Relaxed crystal structures

CsZr3InSb4 (P6/mmm), relaxed in r2SCAN+rVV10:
{"group": "P6/mmm", "cell": {"a": 6.531, "c": 7.154}, "sites": [["Cs", "1a", 0, 0, 0], ["Zr", "3g", 0.5, 0, 0.5], ["In", "1b", 0, 0, 0.5], ["Sb", "4h", "1/3", "2/3", 0.1977]]}

Cs2Sn2WN4 (R-3), relaxed in r2SCAN+rVV10:
{"group": "R-3", "cell": {"a": 5.616, "c": 48.968}, "sites": [["Cs", "6c", 0, 0, 0.3623], ["Cs", "6c", 0, 0, 0.8093], ["Sn", "6c", 0, 0, 0.4382], ["Sn", "6c", 0, 0, 0.7278], ["W", "6c", 0, 0, 0.0918], ["N", "6c", 0, 0, 0.1276], ["N", "18f", 0.3222, -0.01, 0.0802]]}

CsTi3Sn2Sb3 (P6/mmm), relaxed in r2SCAN+rVV10:
{"group": "P6/mmm", "cell": {"a": 5.727, "c": 16.817}, "sites": [["Cs", "1a", 0, 0, 0], ["Cs", "1b", 0, 0, 0.5], ["Ti", "6i", 0.5, 0, 0.2274], ["Sb", "2e", 0, 0, 0.2291], ["Sn", "4h", "1/3", "2/3", 0.0891], ["Sb", "4h", "1/3", "2/3", 0.3656]]}

CsHf3Sn2Bi3 (P6/mmm), relaxed in r2SCAN+rVV10:
{"group": "P6/mmm", "cell": {"a": 6.079, "c": 16.983}, "sites": [["Cs", "1a", 0, 0, 0], ["Cs", "1b", 0, 0, 0.5], ["Hf", "6i", 0.5, 0, 0.2265], ["Bi", "2e", 0, 0, 0.2302], ["Sn", "4h", "1/3", "2/3", 0.0857], ["Bi", "4h", "1/3", "2/3", 0.3756]]}

Cs2SnWN4 (I-4), relaxed in r2SCAN+rVV10:
{"group": "I-4", "cell": {"a": 6.167, "c": 8.643}, "sites": [["W", "2a", 0, 0, 0], ["Sn", "2c", 0, 0.5, 0.25], ["Cs", "2b", 0, 0, 0.5], ["Cs", "2d", 0, 0.5, 0.75], ["N", "8g", 0.0732, 0.2369, 0.1209]]}

Cs2SnWN4 (Imm2), relaxed in r2SCAN+rVV10:
{"group": "Imm2", "cell": {"a": 6.506, "b": 11.724, "c": 5.381}, "sites": [["W", "2a", 0, 0, 0.25], ["Sn", "2a", 0, 0, 0.7508], ["N", "4c", 0.2252, 0, 0.0314], ["N", "4d", 0, 0.1258, 0.4724], ["Cs", "4d", 0, 0.3251, -0.1554]]}

CsLa3SnTe3 (P21/m), relaxed in r2SCAN+rVV10:
{"group": "P2_1/m", "cell": {"a": 8.089, "b": 4.673, "c": 16.671, "beta": 99.33}, "sites": [["Cs", "2e", 0.7434, 0.25, 0.5009], ["La", "2e", 0.2627, 0.25, -0.0023], ["La", "2e", 0.9845, 0.25, 0.2315], ["La", "2e", 0.5004, 0.25, 0.7711], ["Sn", "2e", 0.6246, 0.25, 0.1147], ["Te", "2e", 0.8814, 0.25, 0.8864], ["Te", "2e", 0.3585, 0.25, 0.3338], ["Te", "2e", 0.1346, 0.25, 0.6598]]}

KTi3Sn2Sb3 (P6/mmm), relaxed in r2SCAN+rVV10:
{"group": "P6/mmm", "cell": {"a": 5.681, "c": 16.503}, "sites": [["K", "1a", 0, 0, 0], ["K", "1b", 0, 0, 0.5], ["Ti", "6i", 0.5, 0, 0.2293], ["Sb", "2e", 0, 0, 0.2308], ["Sn", "4h", "1/3", "2/3", 0.0881], ["Sb", "4h", "1/3", "2/3", 0.3716]]}

KLa3SnTe3 (P21/m), relaxed in r2SCAN+rVV10:
{"group": "P2_1/m", "cell": {"a": 8.058, "b": 4.656, "c": 15.891, "beta": 99.76}, "sites": [["K", "2e", 0.7449, 0.25, 0.5007], ["La", "2e", 0.2626, 0.25, -0.0024], ["La", "2e", 0.9889, 0.25, 0.2441], ["La", "2e", 0.4963, 0.25, 0.7587], ["Sn", "2e", 0.6267, 0.25, 0.121], ["Te", "2e", 0.8792, 0.25, 0.8802], ["Te", "2e", 0.3649, 0.25, 0.3525], ["Te", "2e", 0.1284, 0.25, 0.6413]]}

CsLa3SnTe3 (P21/m), relaxed in r2SCAN:
{"group": "P2_1/m", "cell": {"a": 8.149, "b": 4.705, "c": 16.776, "beta": 99.37}, "sites": [["Cs", "2e", 0.7441, 0.25, 0.5011], ["La", "2e", 0.2638, 0.25, -0.0026], ["La", "2e", 0.9839, 0.25, 0.2309], ["La", "2e", 0.5005, 0.25, 0.7718], ["Sn", "2e", 0.6245, 0.25, 0.1145], ["Te", "2e", 0.8818, 0.25, 0.8867], ["Te", "2e", 0.3579, 0.25, 0.3324], ["Te", "2e", 0.1351, 0.25, 0.6613]]}

LiLa3SnTe3 (P21/m), relaxed in r2SCAN:
{"group": "P2_1/m", "cell": {"a": 7.999, "b": 4.62, "c": 15.644, "beta": 109.84}, "sites": [["Li", "2e", 0.7602, 0.25, 0.5051], ["La", "2e", 0.7346, 0.25, -0.0029], ["La", "2e", 0.2683, 0.25, 0.2639], ["La", "2e", 0.2494, 0.25, 0.7387], ["Sn", "2e", 0.5015, 0.25, 0.1311], ["Te", "2e", -0.0049, 0.25, 0.8703], ["Te", "2e", 1.0076, 0.25, 0.3831], ["Te", "2e", 0.4945, 0.25, 0.6125]]}

LiLa3SnTe3 (P21/m), relaxed in r2SCAN+rVV10:
{"group": "P2_1/m", "cell": {"a": 7.948, "b": 4.592, "c": 15.537, "beta": 109.89}, "sites": [["Li", "2e", 0.7585, 0.25, 0.5036], ["La", "2e", 0.7357, 0.25, -0.0026], ["La", "2e", 0.2683, 0.25, 0.2647], ["La", "2e", 0.2483, 0.25, 0.7378], ["Sn", "2e", 0.5019, 0.25, 0.1315], ["Te", "2e", 0.9949, 0.25, 0.8699], ["Te", "2e", 0.0089, 0.25, 0.385], ["Te", "2e", 0.493, 0.25, 0.6108]]}

LiLa3SnTe3 (Pm-3m), relaxed in r2SCAN+rVV10:
{"group": "Pm-3m", "cell": {"a": 6.462}, "sites": [["Li", "1a", 0, 0, 0], ["La", "3c", 0, 0.5, 0.5], ["Sn", "1b", 0.5, 0.5, 0.5], ["Te", "3d", 0.5, 0, 0]]}

LiLa3SnTe3 (Cc), relaxed in r2SCAN+rVV10:
{"group": "Cc", "cell": {"a": 9.918, "b": 13.857, "c": 8.461, "beta": 125.25}, "sites": [["Li", "4a", 0, 0.0633, 0], ["La", "4a", 0.0912, 0.1341, 0.4005], ["La", "4a", 0.1018, 0.4423, 0.2367], ["La", "4a", 0.2771, 0.1857, 0.0144], ["Sn", "4a", 0.3144, 0.0026, 0.2811], ["Te", "4a", 0.153, 0.3291, 0.6356], ["Te", "4a", 0.3922, 0.4316, 0.1307], ["Te", "4a", 0.4286, 0.2511, 0.4791]]}

CsLa3SnTe3 (Pm-3m), relaxed in r2SCAN+rVV10:
{"group": "Pm-3m", "cell": {"a": 6.706}, "sites": [["Cs", "1a", 0, 0, 0], ["La", "3c", 0, 0.5, 0.5], ["Sn", "1b", 0.5, 0.5, 0.5], ["Te", "3d", 0.5, 0, 0]]}

CsLa3SnTe3 (R3m), relaxed in r2SCAN:
{"group": "R3m", "cell": {"a": 4.726, "c": 49.35}, "sites": [["Cs", "3a", 0, 0, 0], ["Te", "3a", 0, 0, 0.386], ["La", "3a", 0, 0, 0.7554], ["Sn", "3a", 0, 0, 0.1278], ["La", "3a", 0, 0, 0.4942], ["Te", "3a", 0, 0, 0.87], ["La", "3a", 0, 0, 0.2406], ["Te", "3a", 0, 0, 0.6089]]}

CsLa3SnTe3 (Pmmn), relaxed in r2SCAN+rVV10:
{"group": "Pmmn", "origin": 2, "cell": {"a": 4.672, "b": 32.888, "c": 8.086}, "sites": [["Cs", "2a", 0.25, 0.25, 0.5765], ["Cs", "2b", 0.25, 0.75, 0.911], ["La", "4e", 0.25, -0.0012, 0.2636], ["La", "4e", 0.25, 0.1158, 0.9073], ["La", "4e", 0.25, -0.1145, 0.577], ["Sn", "4e", 0.25, 0.0574, 0.5863], ["Te", "4e", 0.25, -0.0569, 0.9194], ["Te", "4e", 0.25, 0.1671, 0.2468], ["Te", "4e", 0.25, -0.1702, 0.2481]]}

CsLa3SnTe3 (P2/m), relaxed in r2SCAN+rVV10:
{"group": "P2/m", "cell": {"a": 8.075, "b": 4.641, "c": 16.735, "beta": 99.6}, "sites": [["Cs", "1g", 0.5, 0, 0.5], ["Cs", "1f", 0, 0.5, 0.5], ["La", "1a", 0, 0, 0], ["La", "1e", 0.5, 0.5, 0], ["La", "2m", 0.7336, 0, 0.2308], ["La", "2n", 0.2478, 0.5, 0.2288], ["Sn", "2m", 0.3677, 0, 0.1118], ["Te", "2n", 0.872, 0.5, 0.1154], ["Te", "2m", 0.1066, 0, 0.3352], ["Te", "2n", 0.6146, 0.5, 0.3391]]}
